Relaxed structures: Ti5PdSb2

In Ti5PdSb2, one Ti atom in 20 (6-fold site) was replaced by V, Nb or Hf. All runs used one cell of 32 atoms, in which the atoms and the lattice relaxed.

Ti5PdSb2 (C2/c), relaxed in r2SCAN:
{"group": "C2/c", "cell": {"a": 11.676, "b": 10.452, "c": 5.205, "beta": 116.47}, "sites": [["Pd", "4e", 0, 0.0001, 0.75], ["Sb", "8f", 0.1631, 0.3369, 0.1631], ["Ti", "4e", 0, 0.5, 0.75], ["Ti", "8f", 0.0759, 0.2177, 0.5759], ["Ti", "8f", 0.2176, 0.0759, 0.2176]]}

Ti5PdSb2 (C2/c), relaxed in PBEsol:
{"group": "C2/c", "cell": {"a": 11.586, "b": 10.388, "c": 5.133, "beta": 116.28}, "sites": [["Pd", "4e", 0, 0, 0.75], ["Sb", "8f", 0.1634, 0.3366, 0.1635], ["Ti", "4e", 0, 0.4999, 0.75], ["Ti", "8f", 0.0757, 0.2173, 0.5757], ["Ti", "8f", 0.2172, 0.0757, 0.2171]]}

Ti5PdSb2 (C2/c), relaxed in HSE06:
{"group": "C2/c", "cell": {"a": 11.613, "b": 10.381, "c": 5.206, "beta": 116.62}, "sites": [["Pd", "4e", 0, 0.0002, 0.75], ["Sb", "8f", 0.1633, 0.3368, 0.1632], ["Ti", "4e", 0, 0.5, 0.25], ["Ti", "8f", 0.0761, 0.219, 0.576], ["Ti", "8f", 0.2187, 0.0761, 0.2187]]}

V substituting for Ti (6-fold site) in Ti5PdSb2 (C2/c), 1 in 20, relaxed in r2SCAN:
32
Lattice="5.215 5.2138 -2.5967 -5.215 5.2138 2.5967 -0.0026 0 10.3813" pbc="T T T"
Pd 5.206 5.216 -1.299
Sb 1.699 3.519 0.003
Ti 2.939 6.012 0.013
Ti 0.8 8.156 0.012
Ti 0 5.213 1.344
Ti 0.794 2.267 2.596
Sb -1.689 3.523 2.628
Ti 2.941 4.415 2.599
Ti -2.942 6.005 2.599
Sb 1.691 6.899 2.629
Ti -0.79 8.149 2.599
V -0.001 5.214 3.893
Pd -0.001 10.422 3.893
Ti -0.796 2.267 5.19
Sb 1.687 3.523 5.158
Ti -2.943 4.415 5.187
Ti 2.94 6.005 5.187
Sb -1.692 6.899 5.157
Ti 0.788 8.149 5.187
Ti -0.002 5.213 6.442
Ti 0.791 2.283 7.778
Sb -1.701 3.519 7.783
Ti 2.937 4.424 7.776
Ti -2.941 6.012 7.773
Sb 1.695 6.915 7.782
Ti -0.802 8.156 7.774
Pd -0.002 0 9.084
Pd -5.208 5.216 9.085
Ti -0.002 5.216 9.084
Ti -0.796 2.283 10.39
Ti -2.942 4.424 10.391
Sb -1.7 6.915 10.385

V substituting for Ti (6-fold site) in Ti5PdSb2 (C2/c), 1 in 20, relaxed in PBEsol:
32
Lattice="5.1818 5.1805 -2.5636 -5.1818 5.1805 2.5636 -0.0024 0 10.2495" pbc="T T T"
Pd 5.175 5.181 -1.282
Sb 1.691 3.494 0.001
Ti 2.925 5.971 0.012
Ti 0.792 8.107 0.011
Ti 0 5.18 1.325
Ti 0.787 2.251 2.562
Sb -1.68 3.498 2.594
Ti 2.926 4.389 2.564
Ti -2.926 5.965 2.565
Sb 1.682 6.858 2.594
Ti -0.783 8.101 2.565
V -0.001 5.181 3.844
Pd -0.001 10.358 3.844
Ti -0.789 2.251 5.125
Sb 1.679 3.498 5.093
Ti -2.928 4.389 5.123
Ti 2.924 5.965 5.122
Sb -1.684 6.858 5.093
Ti 0.781 8.101 5.122
Ti -0.002 5.18 6.362
Ti 0.785 2.262 7.679
Sb -1.693 3.494 7.686
Ti 2.921 4.397 7.677
Ti -2.926 5.971 7.676
Sb 1.687 6.873 7.685
Ti -0.794 8.107 7.677
Pd -0.002 0 8.968
Pd -5.177 5.181 8.969
Ti -0.002 5.183 8.968
Ti -0.789 2.262 10.258
Ti -2.926 4.397 10.259
Sb -1.691 6.873 10.252

V substituting for Ti (6-fold site) in Ti5PdSb2 (C2/c), 1 in 20, relaxed in HSE06:
32
Lattice="5.1794 5.1788 -2.5936 -5.1794 5.1788 2.5936 -0.0007 0 10.3729" pbc="T T T"
Pd 5.166 5.181 -1.298
Sb 1.694 3.493 0.006
Ti 2.904 5.974 0.016
Ti 0.796 8.089 0.012
Ti 0.004 5.179 1.352
Ti 0.789 2.26 2.591
Sb -1.679 3.496 2.627
Ti 2.906 4.384 2.596
Ti -2.914 5.964 2.599
Sb 1.685 6.858 2.629
Ti -0.782 8.078 2.595
V 0 5.183 3.89
Pd 0 10.347 3.89
Ti -0.789 2.26 5.188
Sb 1.678 3.496 5.152
Ti -2.906 4.384 5.183
Ti 2.913 5.964 5.181
Sb -1.686 6.858 5.151
Ti 0.782 8.078 5.184
Ti -0.005 5.179 6.428
Ti 0.789 2.289 7.772
Sb -1.694 3.493 7.773
Ti 2.911 4.394 7.768
Ti -2.904 5.974 7.763
Sb 1.687 6.868 7.773
Ti -0.797 8.089 7.767
Pd -0.001 0.005 9.076
Pd -5.167 5.181 9.077
Ti -0.001 5.174 9.076
Ti -0.79 2.289 10.38
Ti -2.912 4.394 10.385
Sb -1.688 6.868 10.38

Nb substituting for Ti (6-fold site) in Ti5PdSb2 (C2/c), 1 in 20, relaxed in r2SCAN:
32
Lattice="5.2279 5.2266 -2.6094 -5.2279 5.2266 2.6094 -0.0018 0 10.4342" pbc="T T T"
Sb 1.705 3.517 0.001
Ti 2.952 6.006 0
Ti 0.779 8.174 -0.005
Ti 0.008 5.227 1.328
Ti 0.774 2.279 2.616
Sb -1.733 3.5 2.574
Ti 2.942 4.457 2.614
Ti -2.951 6.014 2.615
Sb 1.731 6.968 2.582
Ti -0.789 8.176 2.612
Pd -5.222 5.228 3.913
Nb -0.001 5.23 3.913
Pd 5.221 5.228 3.913
Pd -0.001 10.447 3.913
Ti -0.775 2.279 5.21
Ti -2.943 4.457 5.212
Ti 2.949 6.014 5.21
Sb -1.732 6.968 5.244
Ti 0.787 8.176 5.214
Sb 1.732 3.5 5.252
Ti -0.01 5.227 6.498
Ti 0.791 2.275 7.827
Sb -1.707 3.517 7.825
Ti 2.958 4.431 7.832
Ti -2.953 6.006 7.826
Sb 1.706 6.923 7.819
Ti -0.78 8.174 7.831
Pd -0.002 0.001 9.13
Ti -0.002 5.225 9.13
Ti -0.794 2.275 10.433
Ti -2.961 4.431 10.428
Sb -1.709 6.923 10.441

Nb substituting for Ti (6-fold site) in Ti5PdSb2 (C2/c), 1 in 20, relaxed in PBEsol:
32
Lattice="5.1953 5.194 -2.5752 -5.1953 5.194 2.5752 -0.002 0 10.2968" pbc="T T T"
Sb 1.697 3.492 0.001
Ti 2.938 5.966 -0.002
Ti 0.77 8.127 -0.006
Ti 0.007 5.194 1.312
Sb -1.727 3.475 2.542
Sb 1.723 6.929 2.547
Ti 0.766 2.262 2.582
Ti 2.928 4.432 2.58
Ti -2.936 5.974 2.582
Ti -0.782 8.129 2.579
Pd -5.191 5.195 3.861
Nb -0.001 5.198 3.861
Pd 5.189 5.195 3.861
Pd -0.001 10.384 3.861
Ti -0.767 2.262 5.141
Ti -2.929 4.432 5.143
Ti 2.934 5.974 5.141
Ti 0.78 8.129 5.144
Sb 1.725 3.475 5.181
Sb -1.725 6.929 5.175
Ti -0.008 5.194 6.411
Ti 0.783 2.256 7.726
Sb -1.698 3.492 7.722
Ti 2.943 4.405 7.73
Ti -2.939 5.966 7.725
Sb 1.699 6.882 7.717
Ti -0.771 8.127 7.729
Pd -0.002 0.001 9.01
Ti -0.002 5.193 9.01
Ti -0.786 2.256 10.294
Ti -2.946 4.405 10.29
Sb -1.702 6.882 10.303

Nb substituting for Ti (6-fold site) in Ti5PdSb2 (C2/c), 1 in 20, relaxed in HSE06:
32
Lattice="5.1906 5.1901 -2.6099 -5.1906 5.1901 2.6099 -0.0009 0 10.4377" pbc="T T T"
Sb 1.702 3.49 0.001
Ti 2.921 5.969 0.003
Ti 0.779 8.103 -0.006
Ti 0.011 5.191 1.316
Ti 0.774 2.274 2.612
Sb -1.717 3.476 2.574
Ti 2.903 4.418 2.612
Ti -2.916 5.974 2.615
Sb 1.72 6.918 2.582
Ti -0.781 8.102 2.607
Pd -5.182 5.192 3.912
Nb 0 5.196 3.914
Pd 5.181 5.192 3.916
Pd 0 10.369 3.914
Ti -0.775 2.274 5.216
Ti -2.904 4.418 5.217
Ti 2.915 5.974 5.214
Sb -1.72 6.918 5.247
Ti 0.781 8.102 5.221
Sb 1.716 3.476 5.254
Ti -0.012 5.191 6.512
Ti 0.785 2.278 7.83
Sb -1.702 3.49 7.828
Ti 2.929 4.401 7.832
Ti -2.922 5.969 7.825
Sb 1.699 6.878 7.823
Ti -0.78 8.103 7.834
Pd -0.001 0.004 9.133
Ti -0.001 5.185 9.133
Ti -0.786 2.278 10.436
Ti -2.931 4.401 10.434
Sb -1.7 6.878 10.443

Hf substituting for Ti (6-fold site) in Ti5PdSb2 (C2/c), 1 in 20, relaxed in r2SCAN:
32
Lattice="5.2379 5.2373 -2.618 -5.2379 5.2373 2.618 -0.0006 0 10.4709" pbc="T T T"
Sb 1.715 3.517 -0.005
Ti 2.966 6.015 -0.013
Ti 0.777 8.194 -0.017
Ti 0.008 5.238 1.264
Ti 0.776 2.285 2.622
Sb -1.74 3.504 2.552
Ti 2.953 4.468 2.617
Ti -2.956 6.026 2.618
Sb 1.739 6.988 2.556
Ti -0.79 8.199 2.615
Pd -5.222 5.239 3.925
Hf 0 5.242 3.927
Pd 5.221 5.239 3.928
Pd 0 10.471 3.927
Ti -0.776 2.285 5.231
Ti -2.953 4.468 5.236
Ti 2.956 6.026 5.235
Ti 0.79 8.199 5.238
Sb 1.739 3.504 5.301
Sb -1.74 6.988 5.297
Ti -0.008 5.238 6.589
Ti 0.789 2.269 7.863
Sb -1.716 3.517 7.858
Ti 2.97 4.442 7.868
Ti -2.966 6.015 7.866
Sb 1.715 6.941 7.855
Ti -0.777 8.194 7.87
Pd 0 0 9.162
Ti 0 5.233 9.162
Ti -0.79 2.269 10.461
Ti -2.971 4.442 10.456
Sb -1.716 6.941 10.469

Hf substituting for Ti (6-fold site) in Ti5PdSb2 (C2/c), 1 in 20, relaxed in PBEsol:
32
Lattice="5.2075 5.2072 -2.5793 -5.2075 5.2072 2.5793 0.0003 0 10.3179" pbc="T T T"
Sb 1.708 3.493 -0.003
Ti 2.952 5.976 -0.014
Ti 0.766 8.152 -0.016
Ti 0.007 5.207 1.247
Sb -1.736 3.479 2.518
Sb 1.734 6.954 2.521
Ti 0.768 2.266 2.584
Ti 2.941 4.447 2.579
Ti -2.946 5.988 2.582
Ti -0.783 8.158 2.579
Pd -5.195 5.207 3.868
Hf 0 5.212 3.869
Pd 5.195 5.207 3.87
Pd 0 10.412 3.869
Ti -0.767 2.266 5.154
Sb 1.736 3.479 5.22
Ti -2.941 4.447 5.16
Ti 2.947 5.988 5.156
Sb -1.734 6.954 5.218
Ti 0.783 8.158 5.16
Ti -0.007 5.207 6.491
Ti 0.781 2.251 7.749
Sb -1.708 3.493 7.742
Sb 1.712 6.904 7.738
Ti 2.959 4.418 7.753
Ti -2.952 5.976 7.753
Ti -0.766 8.152 7.755
Pd 0 0.001 9.028
Ti 0 5.203 9.028
Ti -0.781 2.251 10.307
Ti -2.958 4.418 10.304
Sb -1.711 6.904 10.318

Hf substituting for Ti (6-fold site) in Ti5PdSb2 (C2/c), 1 in 20, relaxed in HSE06:
32
Lattice="5.2032 5.2013 -2.622 -5.2032 5.2013 2.622 -0.0023 0 10.4833" pbc="T T T"
Sb 1.705 3.491 -0.007
Ti 2.939 5.976 -0.014
Ti 0.775 8.119 -0.02
Ti 0.007 5.201 1.258
Ti 0.775 2.288 2.623
Sb -1.731 3.478 2.551
Ti 2.921 4.435 2.617
Ti -2.921 5.989 2.616
Sb 1.729 6.943 2.554
Ti -0.788 8.133 2.612
Pd -5.179 5.204 3.93
Hf -0.001 5.206 3.931
Pd 5.177 5.204 3.933
Pd -0.001 10.401 3.931
Ti -0.777 2.288 5.24
Ti -2.922 4.435 5.246
Ti 2.919 5.989 5.246
Sb 1.73 3.478 5.312
Sb -1.731 6.943 5.308
Ti 0.787 8.133 5.251
Ti -0.009 5.201 6.604
Ti 0.783 2.262 7.872
Sb -1.707 3.491 7.87
Ti 2.938 4.407 7.879
Ti -2.941 5.976 7.876
Sb 1.705 6.894 7.866
Ti -0.776 8.119 7.882
Ti -0.002 5.199 9.173
Pd -0.002 10.398 9.173
Ti -0.787 2.262 10.474
Ti -2.942 4.407 10.467
Sb -1.709 6.894 10.479
